Relaxed structures from a DFT study of Sn on Mo's site in free-standing monolayer 2H-MoTe2

They can include metastable forms and reference structures, such as a clean host or a free molecule. Learned potentials proposed many of the starting structures, and made any amorphous part.

A slab (Mo35SnTe72, charge -1, net moment 1 μB), relaxed in r2SCAN+rVV10:
108
Lattice="21.2375 0 0 -10.6187 18.3922 0 0 0 20" pbc="T T F"
Te -1.785 5.23 8.138
Te 5.198 17.324 8.139
Te 3.544 2.046 8.229
Te 7.091 2.036 8.217
Te 10.624 2.045 8.203
Te 14.163 2.034 8.211
Te 0.006 2.286 8.209
Te 5.311 5.12 8.215
Te 8.853 5.108 8.208
Te 12.397 5.106 8.213
Te 15.94 5.112 8.211
Te 1.795 5.214 8.167
Te -3.542 8.202 8.203
Te 0.005 8.21 8.217
Te 3.548 8.205 8.193
Te 7.083 8.174 8.206
Te 10.623 8.174 8.209
Te 14.161 8.171 8.203
Te -5.285 11.223 8.195
Te -1.76 11.246 8.194
Te 1.762 11.246 8.198
Te 5.288 11.219 8.194
Te 8.842 11.236 8.215
Te 12.403 11.236 8.217
Te -7.005 14.239 8.16
Te 7 14.232 8.166
Te -3.516 14.293 8.222
Te 0 14.295 8.195
Te 3.512 14.285 8.216
Te 10.62 14.305 8.232
Te 8.644 17.246 8.21
Te -8.668 17.266 8.215
Te -5.216 17.342 8.162
Te -1.742 17.36 8.194
Te 1.745 17.361 8.203
Te 17.737 2.022 8.262
Sn 0.001 0.004 9.998
Mo 10.616 0.001 10.001
Mo 5.323 3.072 10
Mo 8.865 3.065 10
Mo 12.392 3.055 10
Mo 15.923 3.07 10
Mo -1.797 3.313 9.999
Mo 1.846 3.256 10
Mo 7.087 6.137 10.001
Mo 10.623 6.13 10.001
Mo 14.17 6.136 10.001
Mo -3.525 6.172 10
Mo -0.008 6.161 10
Mo 3.538 6.193 10
Mo -5.31 9.199 10.001
Mo -1.773 9.224 10.001
Mo 1.786 9.221 10.001
Mo 5.307 9.197 10.001
Mo 8.848 9.19 10.001
Mo 12.399 9.185 10.001
Mo -7.023 12.242 10.001
Mo -3.522 12.238 10.001
Mo 3.527 12.237 10.001
Mo 7.027 12.233 10.001
Mo 10.621 12.247 10.001
Mo -0.002 12.263 10.001
Mo -8.715 15.177 10
Mo 8.717 15.168 10
Mo -5.295 15.319 10
Mo -1.739 15.326 10.001
Mo 1.745 15.318 10.001
Mo 5.28 15.319 10.001
Mo 6.853 18.295 10
Mo -6.885 18.359 10
Mo -3.492 18.355 10
Mo 3.512 18.361 10.001
Te 17.738 2.022 11.738
Te 3.543 2.046 11.771
Te 7.091 2.036 11.783
Te 10.624 2.045 11.798
Te 14.163 2.034 11.79
Te 0.006 2.284 11.789
Te 5.311 5.12 11.786
Te 8.853 5.108 11.793
Te 12.397 5.106 11.788
Te 15.94 5.112 11.789
Te 1.794 5.213 11.833
Te -3.542 8.202 11.798
Te 0.005 8.209 11.785
Te 3.548 8.204 11.808
Te 7.083 8.173 11.795
Te 10.623 8.173 11.793
Te 14.161 8.171 11.799
Te -5.285 11.223 11.807
Te -1.76 11.246 11.807
Te 1.761 11.245 11.804
Te 5.288 11.219 11.808
Te 8.842 11.236 11.787
Te 12.403 11.236 11.784
Te -7.005 14.24 11.841
Te 7 14.232 11.836
Te -3.516 14.293 11.78
Te 0 14.295 11.807
Te 3.513 14.285 11.785
Te 10.62 14.305 11.768
Te 8.645 17.247 11.789
Te -8.669 17.268 11.783
Te -5.217 17.342 11.838
Te -1.742 17.36 11.807
Te 1.745 17.361 11.798
Te -1.785 5.229 11.862
Te 5.199 17.325 11.862

A slab (Mo35SnTe72, charge -1, net moment 3 μB), relaxed in r2SCAN+rVV10:
108
Lattice="21.2375 0 0 -10.6187 18.3922 0 0 0 20" pbc="T T F"
Te -1.778 5.235 8.124
Te -6.973 14.231 8.116
Te 6.964 14.216 8.134
Te 5.179 17.312 8.135
Te 7.096 2.04 8.222
Te 10.625 2.046 8.213
Te 14.165 2.035 8.214
Te 3.552 2.051 8.217
Te 0.01 2.269 8.205
Te 5.316 5.123 8.224
Te 8.857 5.111 8.214
Te 12.398 5.107 8.22
Te 15.942 5.112 8.215
Te 1.796 5.205 8.178
Te -3.542 8.196 8.214
Te 0.007 8.206 8.228
Te 3.546 8.2 8.203
Te 7.085 8.174 8.213
Te 10.624 8.178 8.218
Te 14.161 8.172 8.207
Te -5.29 11.222 8.21
Te -1.763 11.241 8.207
Te 1.757 11.24 8.21
Te 5.286 11.213 8.211
Te 8.845 11.244 8.21
Te 12.399 11.244 8.209
Te -3.507 14.293 8.223
Te -0.003 14.291 8.208
Te 3.495 14.277 8.218
Te 8.618 17.234 8.192
Te -8.651 17.267 8.2
Te -5.214 17.344 8.173
Te -1.742 17.36 8.2
Te 1.739 17.361 8.212
Te 17.748 2.015 8.271
Te 10.619 14.357 8.263
Sn 0.003 0.001 9.978
Mo 10.612 0.001 10.01
Mo 5.321 3.069 10.003
Mo 8.867 3.07 10.009
Mo 12.396 3.055 10.008
Mo 15.923 3.073 10.002
Mo 1.854 3.229 9.997
Mo -1.792 3.346 9.998
Mo 7.095 6.139 10.01
Mo 10.625 6.131 10.009
Mo 14.172 6.139 10.007
Mo -3.516 6.16 10.007
Mo -0.008 6.153 10.007
Mo 3.539 6.19 10.009
Mo -1.774 9.219 10.013
Mo 1.788 9.217 10.014
Mo 5.309 9.186 10.011
Mo 8.845 9.203 10.006
Mo 12.404 9.2 10.004
Mo 15.924 9.192 10.008
Mo -3.522 12.244 10.009
Mo 3.518 12.239 10.011
Mo 7.038 12.244 10.002
Mo 10.624 12.248 9.995
Mo -7.042 12.263 9.999
Mo -0.006 12.257 10.014
Mo -8.619 15.164 9.988
Mo 8.627 15.168 9.989
Mo -5.295 15.307 9.999
Mo -1.741 15.33 10.01
Mo 1.741 15.316 10.01
Mo 5.265 15.298 10.001
Mo 6.834 18.273 9.992
Mo -6.895 18.38 9.992
Mo -3.489 18.358 10.004
Mo 3.508 18.361 10.004
Te 17.752 2.008 11.722
Te 10.62 14.363 11.717
Te 3.548 2.043 11.778
Te 7.092 2.038 11.789
Te 10.626 2.047 11.805
Te 14.17 2.035 11.795
Te 0.012 2.254 11.78
Te 5.316 5.117 11.79
Te 8.858 5.111 11.804
Te 12.4 5.107 11.796
Te 15.943 5.107 11.795
Te 1.795 5.194 11.83
Te -3.545 8.193 11.805
Te 0.007 8.2 11.794
Te 3.548 8.196 11.819
Te 7.089 8.175 11.805
Te 10.625 8.182 11.795
Te 14.158 8.173 11.806
Te -5.297 11.226 11.801
Te -1.767 11.242 11.817
Te 1.76 11.241 11.816
Te 5.293 11.218 11.805
Te 8.85 11.25 11.792
Te 12.396 11.25 11.79
Te -3.516 14.297 11.788
Te -0.004 14.295 11.815
Te 3.503 14.282 11.797
Te 8.628 17.236 11.78
Te -8.662 17.269 11.772
Te -5.225 17.345 11.824
Te -1.747 17.363 11.816
Te 1.744 17.364 11.805
Te -1.778 5.225 11.884
Te -6.984 14.238 11.875
Te 6.975 14.223 11.86
Te 5.19 17.315 11.863

A slab (Mo35SnTe72, charge -1, net moment 1 μB), relaxed in HSE06:
108
Lattice="21.0747 0 0 -10.5374 18.2512 0 0 0 20" pbc="T T F"
Te -1.776 5.196 8.14
Te 5.15 17.192 8.14
Te 3.51 2.028 8.247
Te 7.034 2.019 8.222
Te 10.538 2.03 8.207
Te 14.047 2.019 8.217
Te -0.004 2.272 8.224
Te 5.265 5.081 8.221
Te 8.78 5.07 8.215
Te 12.296 5.068 8.219
Te 15.812 5.077 8.217
Te 1.775 5.181 8.167
Te -3.519 8.141 8.208
Te 0.002 8.149 8.222
Te 3.518 8.143 8.2
Te 7.025 8.111 8.21
Te 10.537 8.112 8.215
Te 14.048 8.11 8.207
Te -5.246 11.135 8.2
Te 5.244 11.133 8.2
Te 12.307 11.149 8.221
Te -1.748 11.16 8.198
Te 1.746 11.16 8.202
Te 8.77 11.152 8.221
Te -6.943 14.126 8.157
Te 6.938 14.123 8.166
Te -3.486 14.181 8.226
Te -0.001 14.185 8.199
Te 3.481 14.176 8.221
Te 10.536 14.196 8.246
Te -8.594 17.129 8.223
Te 8.569 17.119 8.223
Te -5.168 17.201 8.158
Te -1.729 17.227 8.2
Te 1.728 17.228 8.208
Te 17.593 2.011 8.276
Mo 10.533 0.003 9.999
Mo 8.794 3.039 9.999
Mo 12.29 3.031 9.999
Mo 5.287 3.05 10
Mo 15.787 3.053 10
Mo -1.791 3.304 10.002
Mo 1.818 3.253 10.001
Mo -3.502 6.129 9.999
Mo -0.013 6.119 10
Mo 3.505 6.146 9.999
Mo 7.026 6.093 9.999
Mo 10.536 6.084 9.999
Mo 14.057 6.093 9.999
Mo 5.265 9.128 9.999
Mo 8.774 9.121 9.999
Mo 12.302 9.116 9.999
Mo 15.801 9.128 9.999
Mo -1.762 9.156 9.999
Mo 1.768 9.152 9.999
Mo -6.97 12.147 9.999
Mo -3.494 12.142 9.998
Mo 3.496 12.144 9.999
Mo 6.968 12.142 9.999
Mo 10.539 12.147 9.999
Mo -0.004 12.17 9.998
Mo -8.625 15.049 10
Mo 8.63 15.051 10
Mo -5.248 15.197 9.999
Mo -1.725 15.207 9.998
Mo 1.728 15.2 9.998
Mo 5.231 15.203 9.999
Sn -10.525 18.246 10.009
Mo -6.809 18.196 10
Mo -3.467 18.214 9.999
Mo 3.48 18.22 9.999
Mo 6.781 18.151 10.001
Te 17.592 2.011 11.726
Te 3.511 2.028 11.754
Te 7.035 2.018 11.776
Te 10.538 2.03 11.791
Te 14.046 2.019 11.782
Te -0.004 2.277 11.783
Te 5.265 5.081 11.777
Te 8.78 5.07 11.783
Te 12.296 5.068 11.779
Te 15.812 5.077 11.782
Te 1.776 5.183 11.833
Te -3.519 8.142 11.79
Te 0.002 8.15 11.776
Te 3.518 8.144 11.798
Te 7.025 8.112 11.788
Te 10.537 8.112 11.783
Te 14.048 8.11 11.791
Te -5.246 11.135 11.797
Te 5.244 11.133 11.798
Te 12.307 11.149 11.776
Te -1.748 11.16 11.798
Te 1.745 11.16 11.795
Te 8.77 11.151 11.777
Te -6.942 14.125 11.841
Te 6.937 14.122 11.832
Te -3.486 14.18 11.771
Te -0.001 14.185 11.798
Te 3.481 14.175 11.776
Te 10.536 14.196 11.753
Te -8.59 17.126 11.781
Te 8.566 17.117 11.781
Te -5.166 17.2 11.84
Te -1.728 17.227 11.797
Te 1.727 17.228 11.789
Te -1.777 5.198 11.86
Te 5.149 17.191 11.859

A slab (Mo35SnTe72, charge -1, net moment 3 μB), relaxed in HSE06:
108
Lattice="21.0747 0 0 -10.5374 18.2512 0 0 0 20" pbc="T T F"
Te -1.768 5.206 8.119
Te -6.926 14.116 8.126
Te 6.911 14.106 8.142
Te 5.139 17.178 8.137
Te 3.521 2.032 8.233
Te 7.036 2.022 8.227
Te 10.542 2.03 8.209
Te 14.057 2.016 8.217
Te 0.002 2.262 8.219
Te 5.269 5.087 8.225
Te 8.787 5.071 8.212
Te 12.304 5.065 8.222
Te 15.822 5.075 8.218
Te 1.78 5.176 8.177
Te -3.517 8.14 8.211
Te 3.518 8.145 8.195
Te 7.03 8.111 8.211
Te 10.541 8.115 8.221
Te 14.051 8.109 8.204
Te 0.006 8.15 8.226
Te -5.249 11.136 8.21
Te 5.242 11.129 8.209
Te -1.751 11.16 8.198
Te 1.741 11.159 8.202
Te 8.773 11.155 8.217
Te 12.306 11.154 8.218
Te -3.485 14.185 8.227
Te -0.006 14.184 8.202
Te 3.467 14.17 8.217
Te -8.59 17.115 8.221
Te 8.558 17.096 8.221
Te -5.18 17.208 8.177
Te -1.733 17.229 8.197
Te 1.723 17.229 8.211
Te 17.608 1.998 8.286
Te 10.532 14.232 8.28
Sn 0.017 0.023 9.997
Mo 10.525 0.003 10
Mo 8.799 3.045 10
Mo 12.297 3.025 10
Mo 5.28 3.054 10
Mo 15.791 3.055 10
Mo 1.834 3.231 10
Mo -1.792 3.348 10
Mo -3.49 6.125 10
Mo -0.01 6.117 10
Mo 7.038 6.093 10
Mo 10.541 6.082 10
Mo 14.065 6.096 10
Mo 3.51 6.156 10
Mo 5.265 9.117 10
Mo 8.774 9.129 10
Mo 12.312 9.123 10
Mo 15.798 9.122 10
Mo -1.762 9.159 10
Mo 1.776 9.155 10
Mo -3.492 12.149 10
Mo 3.485 12.147 10
Mo 6.977 12.147 10
Mo 10.54 12.139 10
Mo -6.982 12.163 10
Mo -0.009 12.166 10
Mo -8.557 15.032 10
Mo 8.557 15.039 10
Mo -5.258 15.185 10
Mo -1.728 15.214 10
Mo 1.724 15.197 10
Mo 5.219 15.177 10
Mo 6.766 18.126 10
Mo -6.837 18.226 10
Mo -3.465 18.212 10
Mo 3.479 18.217 10
Te 17.608 1.998 11.713
Te 10.532 14.232 11.72
Te 3.521 2.031 11.767
Te 7.036 2.022 11.773
Te 10.542 2.03 11.792
Te 14.057 2.016 11.783
Te 0.002 2.261 11.78
Te 5.269 5.087 11.776
Te 8.787 5.071 11.788
Te 12.304 5.065 11.778
Te 15.822 5.074 11.782
Te 1.779 5.175 11.823
Te -3.517 8.14 11.789
Te 0.006 8.15 11.774
Te 3.518 8.145 11.805
Te 7.03 8.111 11.79
Te 10.541 8.115 11.78
Te 14.051 8.109 11.796
Te -5.249 11.136 11.79
Te 5.242 11.129 11.791
Te -1.751 11.16 11.803
Te 1.741 11.16 11.799
Te 8.773 11.156 11.784
Te 12.305 11.154 11.782
Te -3.485 14.185 11.773
Te -0.006 14.184 11.798
Te 3.467 14.17 11.783
Te -8.591 17.115 11.778
Te 8.559 17.097 11.777
Te -5.18 17.208 11.823
Te -1.733 17.229 11.803
Te 1.723 17.229 11.789
Te -1.768 5.206 11.881
Te -6.926 14.117 11.874
Te 6.911 14.106 11.858
Te 5.14 17.178 11.863

A slab (Mo35SnTe72, charge -1, net moment 1 μB), relaxed in HSE06:
108
Lattice="21.0747 0 0 -10.5374 18.2512 0 0 0 20" pbc="T T F"
Te 1.777 5.198 8.14
Te -5.147 17.19 8.14
Te 7.029 2.018 8.219
Te 10.537 2.029 8.212
Te 14.039 2.017 8.225
Te 17.563 2.027 8.246
Te 0.004 2.276 8.216
Te 5.263 5.077 8.22
Te 8.779 5.067 8.223
Te 12.294 5.069 8.22
Te 15.81 5.08 8.225
Te -1.776 5.183 8.167
Te -3.518 8.143 8.204
Te -0.002 8.149 8.225
Te 3.519 8.142 8.212
Te 7.026 8.109 8.212
Te 10.538 8.111 8.22
Te 14.049 8.11 8.214
Te -5.244 11.132 8.204
Te 5.245 11.133 8.206
Te 8.767 11.148 8.225
Te 12.305 11.15 8.225
Te -1.746 11.159 8.207
Te 1.747 11.16 8.204
Te -6.936 14.12 8.167
Te 6.94 14.123 8.16
Te -3.48 14.174 8.225
Te 0.001 14.184 8.204
Te 3.485 14.179 8.23
Te 10.537 14.195 8.247
Te -8.564 17.116 8.216
Te 8.59 17.126 8.219
Te -1.727 17.227 8.212
Te 1.727 17.225 8.206
Te 5.164 17.198 8.16
Te 3.484 2.011 8.273
Mo 10.54 0.002 10.004
Mo 8.785 3.03 10.003
Mo 12.282 3.038 10.004
Mo 15.787 3.049 10.002
Mo 5.289 3.053 10
Mo -1.818 3.252 9.998
Mo 1.792 3.304 9.997
Mo -3.505 6.145 10.002
Mo 0.013 6.118 10.001
Mo 3.501 6.128 10.002
Mo 7.018 6.092 10.003
Mo 10.538 6.083 10.004
Mo 14.049 6.092 10.003
Mo -5.266 9.126 10.003
Mo 5.273 9.126 10.004
Mo 8.772 9.116 10.004
Mo 12.301 9.119 10.004
Mo -1.769 9.151 10.003
Mo 1.762 9.155 10.003
Mo -6.967 12.142 10.002
Mo -3.496 12.143 10.003
Mo 3.494 12.142 10.004
Mo 6.969 12.146 10.003
Mo 10.535 12.146 10.002
Mo 0.003 12.168 10.004
Mo -8.629 15.05 9.998
Mo 8.623 15.048 10
Mo -5.232 15.202 10.001
Mo -1.728 15.199 10.003
Mo 1.726 15.205 10.004
Mo 5.247 15.196 10.002
Mo -6.78 18.15 9.997
Mo -3.48 18.218 10.002
Mo 3.466 18.213 10.003
Mo 6.808 18.194 10
Sn 10.529 18.245 9.989
Te 3.482 2.01 11.724
Te 7.027 2.018 11.784
Te 10.536 2.029 11.795
Te 14.041 2.017 11.78
Te 17.565 2.027 11.753
Te 0.005 2.269 11.774
Te 5.262 5.075 11.784
Te 8.778 5.067 11.784
Te 12.295 5.069 11.788
Te 15.811 5.079 11.78
Te -1.775 5.179 11.834
Te -3.518 8.142 11.802
Te -0.002 8.147 11.78
Te 3.518 8.14 11.794
Te 7.026 8.109 11.796
Te 10.538 8.112 11.788
Te 14.049 8.11 11.793
Te -5.245 11.132 11.802
Te 5.246 11.134 11.802
Te 8.768 11.15 11.781
Te -1.746 11.159 11.8
Te 1.747 11.159 11.804
Te 12.305 11.152 11.78
Te -6.939 14.124 11.834
Te 6.942 14.125 11.844
Te -3.483 14.175 11.78
Te 0.001 14.184 11.804
Te 3.486 14.179 11.777
Te 10.538 14.197 11.753
Te -8.569 17.119 11.774
Te 8.596 17.129 11.775
Te -1.729 17.227 11.794
Te 1.728 17.226 11.801
Te 5.168 17.2 11.843
Te 1.775 5.194 11.86
Te -5.152 17.191 11.86

A slab (Mo35SnTe72, charge -2), relaxed in r2SCAN+rVV10:
108
Lattice="21.2375 0 0 -10.6187 18.3922 0 0 0 20" pbc="T T F"
Te 3.532 2.04 8.231
Te 7.083 2.034 8.213
Te 10.62 2.041 8.204
Te 14.157 2.033 8.217
Te 17.705 2.04 8.234
Te 0.001 2.263 8.226
Te 5.303 5.118 8.214
Te 8.848 5.108 8.206
Te 12.392 5.107 8.207
Te 15.936 5.116 8.216
Te -1.791 5.199 8.167
Te 1.792 5.203 8.164
Te -3.54 8.202 8.192
Te 0.001 8.197 8.219
Te 3.542 8.204 8.192
Te 7.078 8.177 8.206
Te 10.619 8.177 8.207
Te 14.161 8.175 8.204
Te -5.286 11.225 8.191
Te -1.76 11.245 8.194
Te 1.763 11.246 8.196
Te 5.287 11.226 8.195
Te 8.839 11.242 8.217
Te 12.398 11.241 8.215
Te -7.014 14.242 8.165
Te 7.012 14.242 8.171
Te -3.52 14.294 8.216
Te 0.002 14.295 8.196
Te 3.521 14.294 8.221
Te 10.618 14.311 8.231
Te -8.659 17.263 8.223
Te -5.218 17.343 8.162
Te 5.221 17.343 8.17
Te 8.654 17.258 8.221
Te -1.743 17.357 8.19
Te 1.747 17.357 8.193
Mo 5.313 3.067 9.997
Mo 8.856 3.063 9.996
Mo 12.383 3.063 9.998
Mo 15.926 3.067 10.001
Mo -1.843 3.246 10.004
Mo 1.843 3.252 10.001
Mo 0.001 6.148 10
Mo 7.081 6.138 9.996
Mo 10.62 6.13 9.996
Mo 14.158 6.137 9.997
Mo -3.529 6.193 9.999
Mo 3.53 6.195 9.998
Mo -5.301 9.201 9.997
Mo -1.78 9.221 9.998
Mo 1.781 9.221 9.998
Mo 5.301 9.202 9.999
Mo 8.845 9.191 9.998
Mo 12.394 9.191 9.997
Mo -7.021 12.24 9.997
Mo -3.523 12.24 9.996
Mo 3.524 12.241 10
Mo 7.022 12.239 10.002
Mo 0 12.262 9.998
Mo 10.619 12.258 10.001
Mo -8.732 15.173 10.002
Mo 8.732 15.171 10.005
Mo -5.295 15.32 9.997
Mo -1.744 15.324 9.996
Mo 1.744 15.324 9.999
Mo 5.295 15.319 10.003
Mo -6.883 18.363 9.999
Mo -3.49 18.352 9.996
Mo 0.001 18.381 9.997
Mo 3.491 18.352 10.001
Mo 6.886 18.366 10.006
Sn 10.612 18.387 10.009
Te 3.535 2.041 11.767
Te 7.084 2.034 11.778
Te 10.618 2.041 11.788
Te 14.153 2.035 11.783
Te 17.703 2.042 11.774
Te 0.004 2.27 11.787
Te 5.304 5.117 11.779
Te 8.848 5.107 11.786
Te 12.391 5.108 11.787
Te 15.934 5.119 11.782
Te -1.791 5.204 11.835
Te 1.793 5.206 11.835
Te -3.541 8.204 11.803
Te 0 8.199 11.779
Te 3.542 8.204 11.804
Te 7.078 8.174 11.79
Te 10.62 8.175 11.788
Te 14.161 8.176 11.789
Te -5.285 11.225 11.802
Te -1.761 11.246 11.8
Te 1.761 11.245 11.801
Te 5.286 11.223 11.806
Te 8.84 11.238 11.783
Te 12.4 11.239 11.781
Te -7.009 14.24 11.832
Te 7.01 14.238 11.837
Te -3.52 14.294 11.776
Te -0.001 14.295 11.8
Te 3.518 14.293 11.782
Te 10.621 14.308 11.774
Te -8.652 17.261 11.785
Te -5.215 17.342 11.832
Te 5.216 17.343 11.838
Te 8.653 17.257 11.791
Te -1.744 17.357 11.802
Te 1.743 17.358 11.805

A slab (Mo35SnTe72, charge -2, net moment 2 μB), relaxed in r2SCAN+rVV10:
108
Lattice="21.2375 0 0 -10.6187 18.3922 0 0 0 20" pbc="T T F"
Te -1.774 5.253 8.114
Te 5.185 17.306 8.12
Te 3.539 2.049 8.235
Te 7.093 2.035 8.223
Te 10.63 2.043 8.205
Te 14.18 2.027 8.213
Te 0.018 2.286 8.223
Te 5.309 5.123 8.22
Te 8.858 5.108 8.209
Te 12.408 5.103 8.219
Te 15.955 5.107 8.213
Te 1.795 5.229 8.166
Te -3.541 8.208 8.206
Te 0.008 8.222 8.217
Te 3.547 8.212 8.192
Te 7.085 8.174 8.21
Te 10.627 8.175 8.211
Te 14.167 8.173 8.204
Te -5.286 11.23 8.194
Te 1.755 11.249 8.196
Te 5.281 11.216 8.193
Te 8.838 11.239 8.218
Te 12.403 11.243 8.223
Te -1.763 11.252 8.194
Te -7.007 14.248 8.159
Te 6.986 14.223 8.167
Te -3.519 14.298 8.225
Te -0.005 14.296 8.195
Te 3.502 14.276 8.215
Te 10.616 14.312 8.237
Te 8.637 17.224 8.204
Te -8.676 17.285 8.23
Te -5.214 17.346 8.163
Te -1.74 17.359 8.191
Te 1.745 17.358 8.206
Te 17.773 2.005 8.285
Mo 12.403 3.046 10.001
Mo 5.321 3.074 10.001
Mo 8.872 3.066 10.001
Mo 15.933 3.068 10
Mo 1.852 3.278 10
Mo -1.785 3.383 10
Mo 7.091 6.137 10.001
Mo 10.628 6.13 10.001
Mo 14.185 6.138 10.001
Mo -3.511 6.177 10
Mo -0.006 6.178 10
Mo 3.537 6.208 10.001
Mo -5.309 9.208 10.001
Mo -1.771 9.234 10.001
Mo 1.787 9.231 10.001
Mo 5.305 9.199 10.002
Mo 8.851 9.191 10.002
Mo 12.404 9.186 10.001
Mo -3.523 12.24 10.001
Mo 3.518 12.232 10.002
Mo 7.012 12.225 10.002
Mo -7.015 12.251 10.001
Mo -0.007 12.266 10.002
Mo 10.616 12.253 10.002
Mo -8.715 15.174 10.001
Mo 8.7 15.154 10.001
Mo -5.297 15.327 10.001
Mo -1.738 15.33 10.002
Mo 1.739 15.311 10.002
Mo 5.262 15.306 10.001
Mo -3.485 18.347 10.001
Mo 6.808 18.253 10
Mo -6.876 18.362 10.001
Mo -0.005 18.389 10.001
Mo 3.515 18.351 10.001
Sn 10.573 18.389 9.999
Te 17.773 2.005 11.715
Te 3.538 2.049 11.766
Te 7.092 2.035 11.779
Te 10.631 2.043 11.797
Te 14.18 2.027 11.789
Te 0.017 2.286 11.776
Te 5.309 5.123 11.782
Te 8.858 5.108 11.793
Te 12.408 5.102 11.783
Te 15.956 5.106 11.788
Te 1.794 5.228 11.835
Te -3.541 8.207 11.796
Te 0.008 8.221 11.785
Te 3.546 8.212 11.811
Te 7.085 8.174 11.793
Te 10.627 8.175 11.792
Te 14.167 8.173 11.798
Te -5.286 11.229 11.809
Te 1.755 11.249 11.807
Te 5.281 11.216 11.811
Te 8.839 11.239 11.785
Te 12.403 11.243 11.78
Te -1.763 11.251 11.809
Te -7.008 14.249 11.844
Te 6.986 14.224 11.835
Te -3.519 14.298 11.778
Te -0.005 14.296 11.809
Te 3.502 14.277 11.788
Te 10.616 14.313 11.765
Te 8.638 17.225 11.796
Te -8.677 17.286 11.771
Te -5.214 17.346 11.839
Te -1.74 17.359 11.812
Te 1.745 17.358 11.796
Te -1.774 5.252 11.886
Te 5.186 17.307 11.882

A slab (Mo35SnTe72, charge -2, net moment 4 μB), relaxed in r2SCAN+rVV10:
108
Lattice="21.2375 0 0 -10.6187 18.3922 0 0 0 20" pbc="T T F"
Te -1.771 5.232 8.113
Te -6.971 14.242 8.113
Te 6.943 14.22 8.117
Te 5.163 17.295 8.113
Te 7.1 2.037 8.221
Te 10.63 2.047 8.204
Te 14.172 2.024 8.213
Te 3.556 2.053 8.231
Te 0.036 2.258 8.226
Te 5.315 5.13 8.22
Te 8.862 5.116 8.206
Te 12.407 5.108 8.217
Te 15.953 5.105 8.213
Te 1.801 5.223 8.164
Te -3.541 8.196 8.204
Te 0.007 8.209 8.22
Te 3.547 8.211 8.187
Te 7.089 8.184 8.205
Te 10.628 8.191 8.217
Te 14.164 8.177 8.198
Te -5.29 11.226 8.203
Te -1.765 11.242 8.19
Te 1.751 11.242 8.192
Te 5.28 11.218 8.201
Te 8.84 11.263 8.214
Te 12.398 11.263 8.215
Te -3.506 14.292 8.22
Te -0.007 14.287 8.192
Te 3.484 14.272 8.211
Te 8.616 17.243 8.214
Te -8.652 17.294 8.229
Te -5.198 17.337 8.159
Te -1.736 17.358 8.188
Te 1.735 17.356 8.201
Te 17.762 2 8.285
Te 10.614 14.384 8.284
Mo 10.612 -0.002 10
Mo 5.332 3.078 9.999
Mo 8.874 3.073 10
Mo 12.4 3.052 10
Mo 15.924 3.067 10
Mo 1.863 3.275 9.999
Mo -1.785 3.361 9.999
Mo 7.099 6.149 10
Mo 10.629 6.137 10
Mo 14.181 6.145 10
Mo -3.507 6.165 9.999
Mo -0.001 6.16 9.999
Mo 3.536 6.212 9.999
Mo -1.775 9.226 9.999
Mo 1.789 9.227 10
Mo 5.306 9.192 10
Mo 8.844 9.214 10
Mo 12.413 9.207 10
Mo 15.926 9.194 10
Mo -3.516 12.24 10
Mo 3.506 12.233 10
Mo -7.03 12.272 10
Mo -0.009 12.256 10
Mo 7.018 12.252 10
Mo 10.619 12.26 10
Mo 8.575 15.135 10
Mo -8.597 15.165 9.999
Mo -5.284 15.309 9.999
Mo -1.734 15.327 10
Mo 1.728 15.312 10
Mo 5.246 15.292 10
Mo -3.475 18.348 9.999
Mo 3.5 18.344 10
Mo 6.764 18.253 10
Mo -6.845 18.368 9.999
Sn 10.578 18.371 10
Te 17.762 2 11.715
Te 10.614 14.384 11.716
Te 7.1 2.037 11.778
Te 10.63 2.047 11.795
Te 14.172 2.024 11.787
Te 3.556 2.053 11.767
Te 0.036 2.258 11.772
Te 5.315 5.13 11.779
Te 8.861 5.116 11.793
Te 12.407 5.108 11.783
Te 15.953 5.105 11.786
Te 1.801 5.222 11.835
Te -3.541 8.196 11.795
Te 0.007 8.209 11.779
Te 3.547 8.211 11.812
Te 7.088 8.183 11.795
Te 10.628 8.191 11.783
Te 14.164 8.177 11.801
Te -5.289 11.226 11.796
Te -1.765 11.242 11.809
Te 1.751 11.242 11.807
Te 5.28 11.218 11.799
Te 8.84 11.263 11.786
Te 12.399 11.263 11.785
Te -3.506 14.293 11.779
Te -0.008 14.287 11.807
Te 3.483 14.272 11.789
Te 8.616 17.244 11.786
Te -8.652 17.294 11.769
Te -5.198 17.337 11.839
Te -1.736 17.358 11.811
Te 1.735 17.356 11.799
Te -1.77 5.232 11.885
Te -6.971 14.243 11.886
Te 6.943 14.22 11.883
Te 5.163 17.295 11.887
